Relaxed surfaces of BiAlO3 (R3c)

Miller indices refer to the conventional cell with roughly a = 5.4 Å, c = 13.4 Å. A slab's termination, or an adsorbate's site, needn't be the most stable one. Unless it was free, the lattice is the bulk crystal's, which may come from another functional.

A (11-20) slab (6 Al, 6 Bi and 18 O atoms), relaxed in r2SCAN with the first 14 atoms held:
30
Lattice="5.4266 0 0 0.1074 7.6355 0 0 0 22.4096" pbc="T T F"
O 0.852 1.717 9.717
O 3.816 5.252 9.807
O 1.103 5.252 9.916
O 3.565 1.717 10.006
O 5.057 7.366 11.006
Al 5.142 1.692 11.205
Bi 2.739 3.798 11.205
Al 5.196 5.51 11.205
Bi 2.793 7.616 11.205
O 5.003 3.549 11.404
O 3.619 5.535 12.403
O 1.049 1.434 12.493
O 3.763 1.434 12.603
O 0.906 5.535 12.693
O 1.426 1.762 7.298
O 4.254 1.686 7.423
O 2.172 4.403 7.585
Bi 0.33 3.482 8.093
Bi 0.138 0.244 8.231
Al 2.817 1.442 8.356
O 2.605 7.318 8.522
Al 2.459 5.596 8.793
Al 2.406 1.778 13.617
O 2.551 3.5 13.887
Al 2.871 5.26 14.054
Bi 0.192 4.062 14.178
Bi 0.384 7.299 14.317
O 2.118 0.585 14.824
O 4.308 5.503 14.986
O 1.48 5.58 15.111

A (11-20) slab (6 Al, 6 Bi and 18 O atoms), relaxed in r2SCAN with the first 18 atoms held:
30
Lattice="5.4266 0 0 0.1074 7.6355 0 0 0 22.4096" pbc="T T F"
O 1.426 1.762 6.048
O 4.254 1.686 6.173
O 2.172 4.403 6.335
Bi 0.33 3.482 6.843
Bi 0.138 0.244 6.981
Al 2.817 1.442 7.106
O 2.605 7.318 7.272
Al 2.459 5.596 7.543
O 0.852 1.717 8.467
O 3.816 5.252 8.557
O 1.103 5.252 8.666
O 3.565 1.717 8.756
O 5.057 7.366 9.756
Al 5.142 1.692 9.955
Bi 2.739 3.798 9.955
Al 5.196 5.51 9.955
Bi 2.793 7.616 9.955
O 5.003 3.549 10.154
O 1.107 1.473 11.205
O 3.439 5.586 11.183
O 3.803 1.36 11.313
O 0.707 5.591 11.537
Al 2.451 1.739 12.341
O 2.577 3.466 12.655
Al 2.872 5.241 12.87
Bi 0.187 4.014 12.967
Bi 0.368 7.253 13.104
O 2.187 0.461 13.474
O 4.313 5.452 13.788
O 1.465 5.522 13.903

A (11-20) slab with OH added as an adsorbate (6 Al, 6 Bi, 1 H and 19 O atoms, net moment 1 μB), relaxed in r2SCAN with the first 18 atoms held:
32
Lattice="5.4266 0 0 0.1074 7.6355 0 0 0 22.4096" pbc="T T F"
O 1.426 1.762 6.048
O 4.254 1.686 6.173
O 2.172 4.403 6.335
Bi 0.33 3.482 6.843
Bi 0.138 0.244 6.981
Al 2.817 1.442 7.106
O 2.605 7.318 7.272
Al 2.459 5.596 7.543
O 0.852 1.717 8.467
O 3.816 5.252 8.557
O 1.103 5.252 8.666
O 3.565 1.717 8.756
O 5.057 7.366 9.756
Al 5.142 1.692 9.955
Bi 2.739 3.798 9.955
Al 5.196 5.51 9.955
Bi 2.793 7.616 9.955
O 5.003 3.549 10.154
O 3.52 5.579 10.995
O 1.134 1.538 11.134
O 3.821 1.401 11.313
O 0.732 5.583 11.52
O 2.52 3.562 12.243
Al 2.408 1.602 12.397
Al 2.778 5.505 12.679
O 2.461 7.359 12.653
Bi 0.193 3.812 12.796
Bi 0.316 6.992 13.222
O 4.276 5.353 13.598
O 1.438 5.282 13.921
O 1.713 1.863 14.043
H 2.083 2.523 14.634

A (11-20) slab with OH added as an adsorbate (6 Al, 6 Bi, 1 H and 19 O atoms, net moment 1 μB), relaxed in r2SCAN with the first 18 atoms held:
32
Lattice="5.4266 0 0 0.1074 7.6355 0 0 0 22.4096" pbc="T T F"
O 1.426 1.762 6.048
O 4.254 1.686 6.173
O 2.172 4.403 6.335
Bi 0.33 3.482 6.843
Bi 0.138 0.244 6.981
Al 2.817 1.442 7.106
O 2.605 7.318 7.272
Al 2.459 5.596 7.543
O 0.852 1.717 8.467
O 3.816 5.252 8.557
O 1.103 5.252 8.666
O 3.565 1.717 8.756
O 5.057 7.366 9.756
Al 5.142 1.692 9.955
Bi 2.739 3.798 9.955
Al 5.196 5.51 9.955
Bi 2.793 7.616 9.955
O 5.003 3.549 10.154
O 1.209 1.395 10.977
O 3.795 1.332 11.319
O 1.06 5.538 11.26
O 3.745 5.706 11.298
Al 2.268 1.621 12.364
O 2.499 3.339 12.488
H 5.192 1.337 12.857
Bi 0.622 4.301 12.863
Al 3.41 6.216 12.976
O 2.649 0.204 13.361
O 0.485 1.492 13.502
O 4.933 6.214 13.852
O 2.087 5.502 13.977
Bi 1.073 7.313 14.671

A (11-20) slab with OH added as an adsorbate (6 Al, 6 Bi, 1 H and 19 O atoms, net moment 1 μB), relaxed in r2SCAN with the first 18 atoms held:
32
Lattice="5.4266 0 0 0.1074 7.6355 0 0 0 22.4096" pbc="T T F"
O 1.426 1.762 6.048
O 4.254 1.686 6.173
O 2.172 4.403 6.335
Bi 0.33 3.482 6.843
Bi 0.138 0.244 6.981
Al 2.817 1.442 7.106
O 2.605 7.318 7.272
Al 2.459 5.596 7.543
O 0.852 1.717 8.467
O 3.816 5.252 8.557
O 1.103 5.252 8.666
O 3.565 1.717 8.756
O 5.057 7.366 9.756
Al 5.142 1.692 9.955
Bi 2.739 3.798 9.955
Al 5.196 5.51 9.955
Bi 2.793 7.616 9.955
O 5.003 3.549 10.154
O 1.133 1.494 11.073
O 3.545 5.545 11.166
O 3.777 1.434 11.281
O 0.951 5.428 11.451
Al 2.373 1.554 12.33
Bi 0.095 4.045 12.804
Al 2.587 5.863 12.76
O 2.187 3.199 12.855
O 2.368 7.622 13.067
O 4.085 5.542 13.737
O 1.293 5.41 14.003
Bi 5.466 7.099 14.278
O 0.122 6.855 16.317
H 0.546 6.021 16.551

A (11-20) slab (6 Al, 6 Bi and 18 O atoms), relaxed in r2SCAN with the first 18 atoms held:
30
Lattice="5.4266 0 0 0.1074 7.6355 0 0 0 22.4096" pbc="T T F"
O 1.426 1.762 6.048
O 4.254 1.686 6.173
O 2.172 4.403 6.335
Bi 0.33 3.482 6.843
Bi 0.138 0.244 6.981
Al 2.817 1.442 7.106
O 2.605 7.318 7.272
Al 2.459 5.596 7.543
O 0.852 1.717 8.467
O 3.816 5.252 8.557
O 1.103 5.252 8.666
O 3.565 1.717 8.756
O 5.057 7.366 9.756
Al 5.142 1.692 9.955
Bi 2.739 3.798 9.955
Al 5.196 5.51 9.955
Bi 2.793 7.616 9.955
O 5.003 3.549 10.154
O 1.095 1.449 11.182
O 3.404 5.559 11.194
O 3.819 1.415 11.281
O 0.658 5.625 11.571
Al 2.438 1.618 12.303
O 2.361 3.281 12.828
Bi 0.228 3.928 12.927
Al 2.82 5.773 12.909
O 2.508 7.613 13.026
Bi 0.222 7.126 13.155
O 4.297 5.543 13.779
O 1.401 5.478 13.952

A (11-20) slab (6 Al, 6 Bi and 18 O atoms), relaxed in HSE06+D4 with the first 18 atoms held:
30
Lattice="5.4266 0 0 0.1074 7.6355 0 0 0 22.4096" pbc="T T F"
O 1.426 1.762 6.048
O 4.254 1.686 6.173
O 2.172 4.403 6.335
Bi 0.33 3.482 6.843
Bi 0.138 0.244 6.981
Al 2.817 1.442 7.106
O 2.605 7.318 7.272
Al 2.459 5.596 7.543
O 0.852 1.717 8.467
O 3.816 5.252 8.557
O 1.103 5.252 8.666
O 3.565 1.717 8.756
O 5.057 7.366 9.756
Al 5.142 1.692 9.955
Bi 2.739 3.798 9.955
Al 5.196 5.51 9.955
Bi 2.793 7.616 9.955
O 5.003 3.549 10.154
O 1.106 1.47 11.19
O 3.437 5.579 11.164
O 3.798 1.351 11.3
O 0.714 5.591 11.51
Al 2.447 1.734 12.317
O 2.578 3.46 12.612
Al 2.88 5.229 12.843
Bi 0.193 4.015 12.904
Bi 0.378 7.238 13.052
O 2.176 0.446 13.431
O 4.327 5.43 13.743
O 1.464 5.511 13.851

A (11-20) slab with OH added as an adsorbate (6 Al, 6 Bi, 1 H and 19 O atoms, net moment 1 μB), relaxed in HSE06+D4 with the first 18 atoms held:
32
Lattice="5.4266 0 0 0.1074 7.6355 0 0 0 22.4096" pbc="T T F"
O 1.426 1.762 6.048
O 4.254 1.686 6.173
O 2.172 4.403 6.335
Bi 0.33 3.482 6.843
Bi 0.138 0.244 6.981
Al 2.817 1.442 7.106
O 2.605 7.318 7.272
Al 2.459 5.596 7.543
O 0.852 1.717 8.467
O 3.816 5.252 8.557
O 1.103 5.252 8.666
O 3.565 1.717 8.756
O 5.057 7.366 9.756
Al 5.142 1.692 9.955
Bi 2.739 3.798 9.955
Al 5.196 5.51 9.955
Bi 2.793 7.616 9.955
O 5.003 3.549 10.154
O 3.498 5.571 10.957
O 1.132 1.561 11.107
O 3.816 1.398 11.3
O 0.721 5.565 11.494
O 2.491 3.576 12.135
Al 2.401 1.576 12.346
Al 2.761 5.52 12.631
O 2.427 7.346 12.601
Bi 0.169 3.801 12.733
Bi 0.299 6.964 13.153
O 4.262 5.329 13.53
O 1.42 5.261 13.855
O 1.8 1.914 13.993
H 2.183 2.591 14.552
